Relaxed structures: Cmcm Ca3VN3(010) on P63/mmc MgMoN2(0001)

1 cell of Ca3VN3(010) on 6 of MgMoN2(0001), with [001] along [1-100]; the film is strained by +2.6% and −0.2% in the plane and −0.8% along its normal. The learned potential PET-MAD placed the film on the substrate, for up to three pairs of terminations. DFT then relaxed up to 6 Å on each side of the interface, with the rest of the substrate held and the rest of the film rigid, and the same atoms of each slab alone.

The interface (30 Ca, 30 Mg, 30 Mo, 90 N and 10 V atoms), relaxed in r2SCAN+rVV10:
190
Lattice="0 5.0339 0 -8.7189 0 0 0 0 64.8" pbc="T T F"
Mg -8.714 0.036 6.863
Mg -5.808 0.036 6.863
Mg -2.902 0.036 6.863
N -7.263 4.212 8.036
N -4.357 4.212 8.036
N -1.451 4.212 8.036
N -8.717 1.663 8.103
N -5.811 1.663 8.103
N -2.904 1.663 8.103
Mo -7.265 0.851 9.345
Mo -4.359 0.851 9.345
Mo -1.452 0.851 9.345
Mo -5.812 3.339 9.277
Mo -2.906 3.339 9.277
Mo 0 3.339 9.277
N -5.812 1.691 10.625
N -2.906 1.691 10.625
N 0.001 1.691 10.625
N -7.264 4.181 10.584
N -4.358 4.181 10.584
N -1.452 4.181 10.584
Mg -7.265 2.523 11.922
Mg -4.359 2.523 11.922
Mg -1.452 2.523 11.922
Mg -8.717 5.031 11.918
Mg -5.811 5.031 11.918
Mg -2.905 5.031 11.918
N -7.266 0.839 13.262
N -4.359 0.839 13.262
N -1.453 0.839 13.262
N -5.813 3.356 13.262
N -2.906 3.356 13.262
N 0 3.356 13.262
Mo -5.813 1.678 14.555
Mo -2.906 1.678 14.555
Mo 0 1.678 14.555
Mo -7.266 4.195 14.555
Mo -4.359 4.195 14.555
Mo -1.453 4.195 14.555
N -7.266 0.839 15.847
N -4.359 0.839 15.847
N -1.453 0.839 15.847
N -5.813 3.356 15.847
N -2.906 3.356 15.847
N 0 3.356 15.847
Mg -5.813 0 17.181
Mg -2.906 0 17.181
Mg 0 0 17.181
Mg -7.266 2.517 17.181
Mg -4.359 2.517 17.181
Mg -1.453 2.517 17.181
N -5.813 1.678 18.514
N -2.906 1.678 18.514
N 0 1.678 18.514
N -7.266 4.195 18.514
N -4.359 4.195 18.514
N -1.453 4.195 18.514
Mo -7.266 0.839 19.807
Mo -4.359 0.839 19.807
Mo -1.453 0.839 19.807
Mo -5.813 3.356 19.807
Mo -2.906 3.356 19.807
Mo 0 3.356 19.807
N -5.813 1.678 21.099
N -2.906 1.678 21.099
N 0 1.678 21.099
N -7.266 4.195 21.099
N -4.359 4.195 21.099
N -1.453 4.195 21.099
Mg -5.813 0 22.433
Mg -2.906 0 22.433
Mg 0 0 22.433
Mg -7.266 2.517 22.433
Mg -4.359 2.517 22.433
Mg -1.453 2.517 22.433
N -7.266 0.839 23.767
N -4.359 0.839 23.767
N -1.453 0.839 23.767
N -5.813 3.356 23.767
N -2.906 3.356 23.767
N 0 3.356 23.767
Mo -5.813 1.678 25.059
Mo -2.906 1.678 25.059
Mo 0 1.678 25.059
Mo -7.266 4.195 25.059
Mo -4.359 4.195 25.059
Mo -1.453 4.195 25.059
N -7.266 0.839 26.351
N -4.359 0.839 26.351
N -1.453 0.839 26.351
N -5.813 3.356 26.351
N -2.906 3.356 26.351
N 0 3.356 26.351
Mg -8.715 0.001 27.68
Mg -5.808 0.005 27.691
Mg -2.907 0.002 27.685
Mg -7.261 2.513 27.693
Mg -4.358 2.513 27.699
Mg -1.453 2.508 27.687
N -8.713 1.661 29.016
N -5.804 1.674 29.049
N -2.908 1.663 29.027
N -7.257 4.203 29.013
N -4.353 4.206 29.028
N -1.451 4.195 29.007
Mo -7.261 0.823 30.33
Mo -1.454 0.808 30.315
Mo -5.801 3.38 30.31
Mo -2.892 3.364 30.299
Mo -0.005 3.36 30.279
Mo -4.351 0.822 30.352
N -2.879 1.635 31.574
N -0.037 1.628 31.567
N -7.271 4.216 31.562
N -4.335 4.215 31.596
N -1.426 4.2 31.599
N -5.801 1.722 31.658
Mg -7.372 2.555 32.568
Mg -1.484 2.533 32.739
Mg -4.24 2.559 32.654
Ca -8.404 0.03 33.489
Ca -3.587 0.035 34.032
N -8.592 2.624 34.357
N -2.983 2.628 34.432
N -5.873 0.04 34.864
Ca -6.172 2.564 34.989
V -1.419 2.598 35.365
V -5.82 0.06 36.646
N -1.429 2.576 37.176
Ca -1.434 0.066 37.309
N -4.147 0.063 37.372
N -7.437 0.069 37.468
Ca -3.91 2.578 37.456
Ca -7.708 2.588 37.602
Ca -1.47 2.581 39.738
Ca -3.945 0.049 39.812
Ca -7.721 0.084 39.817
N -1.473 0.062 39.913
N -7.493 2.57 39.904
N -4.175 2.589 39.905
V -5.834 2.584 40.634
V -1.476 0.062 41.725
N -5.832 2.577 42.447
N -8.537 0.071 42.455
N -3.136 0.056 42.455
Ca -8.304 2.563 42.548
Ca -3.362 2.598 42.543
Ca -5.829 0.064 42.622
Ca -8.304 0.049 44.931
Ca -3.361 0.084 44.937
Ca -5.83 2.581 44.858
N -5.833 0.062 45.033
N -8.534 2.589 45.025
N -3.134 2.57 45.024
V -1.475 2.584 45.754
V -5.836 0.062 46.845
N -7.495 0.056 47.574
N -4.177 0.071 47.575
N -1.473 2.577 47.567
Ca -1.469 0.064 47.742
Ca -7.722 2.598 47.663
Ca -3.945 2.563 47.668
Ca -1.47 2.581 49.978
Ca -3.945 0.049 50.051
Ca -7.721 0.084 50.056
N -7.493 2.57 50.144
N -4.175 2.589 50.145
N -1.473 0.062 50.153
V -5.834 2.584 50.874
V -1.476 0.062 51.965
N -8.537 0.071 52.695
N -3.136 0.056 52.694
N -5.832 2.577 52.687
Ca -8.304 2.563 52.788
Ca -3.362 2.598 52.783
Ca -5.829 0.064 52.862
Ca -5.825 2.581 55.069
Ca -8.301 0.061 55.16
N -5.833 0.061 55.232
Ca -3.364 0.069 55.164
N -8.512 2.578 55.234
N -3.159 2.581 55.232
V -1.475 2.583 55.906
V -5.834 0.062 57.039
N -7.542 0.054 57.661
N -4.129 0.061 57.661
Ca -7.828 2.578 57.725
Ca -3.839 2.581 57.738
N -1.476 2.572 57.692
Ca -1.463 0.064 58.038

The strained slab of Cmcm Ca3VN3(010) alone (30 Ca, 30 N and 10 V atoms), relaxed in r2SCAN+rVV10:
70
Lattice="0 5.0339 0 -8.7189 0 0 0 0 38.4" pbc="T T F"
Ca -5.785 2.538 7.454
Ca -8.168 0.022 7.748
N -5.788 0.018 7.768
Ca -3.409 0.021 7.751
N -8.441 2.538 7.803
N -3.137 2.536 7.804
V -1.429 2.539 8.439
V -5.788 0.022 9.555
N -7.472 0.023 10.24
N -4.104 0.02 10.238
N -1.429 2.538 10.243
Ca -7.673 2.542 10.328
Ca -3.903 2.536 10.329
Ca -1.426 0.022 10.428
Ca -1.426 2.538 12.637
Ca -7.677 0.042 12.716
Ca -3.901 0.007 12.711
N -1.43 0.02 12.812
N -7.449 2.528 12.803
N -4.131 2.546 12.805
V -5.79 2.542 13.534
V -1.433 0.02 14.625
N -5.788 2.535 15.347
N -8.493 0.029 15.355
N -3.092 0.014 15.354
Ca -8.26 2.521 15.447
Ca -3.318 2.556 15.443
Ca -5.785 0.022 15.522
Ca -8.26 0.007 17.831
Ca -3.318 0.042 17.836
Ca -5.786 2.538 17.757
N -5.789 0.02 17.932
N -8.491 2.546 17.924
N -3.09 2.528 17.923
V -1.431 2.542 18.654
V -5.792 0.02 19.745
N -7.451 0.014 20.474
N -4.133 0.029 20.475
N -1.429 2.535 20.467
Ca -1.426 0.022 20.642
Ca -3.901 2.521 20.567
Ca -7.678 2.556 20.562
Ca -1.426 2.538 22.877
Ca -7.677 0.042 22.956
Ca -3.901 0.007 22.951
N -7.449 2.528 23.043
N -4.131 2.546 23.044
N -1.43 0.02 23.052
V -5.79 2.542 23.773
V -1.433 0.02 24.865
N -8.493 0.029 25.595
N -3.092 0.014 25.594
N -5.788 2.535 25.586
Ca -8.26 2.521 25.687
Ca -3.318 2.556 25.682
Ca -5.785 0.022 25.761
Ca -5.782 2.539 27.968
Ca -8.257 0.019 28.059
N -5.79 0.018 28.132
Ca -3.32 0.027 28.064
N -8.468 2.536 28.134
N -3.115 2.539 28.132
V -1.431 2.541 28.806
V -5.79 0.02 29.938
N -7.498 0.012 30.56
N -4.085 0.019 30.561
Ca -7.784 2.535 30.625
Ca -3.795 2.538 30.637
N -1.432 2.53 30.592
Ca -1.42 0.022 30.938
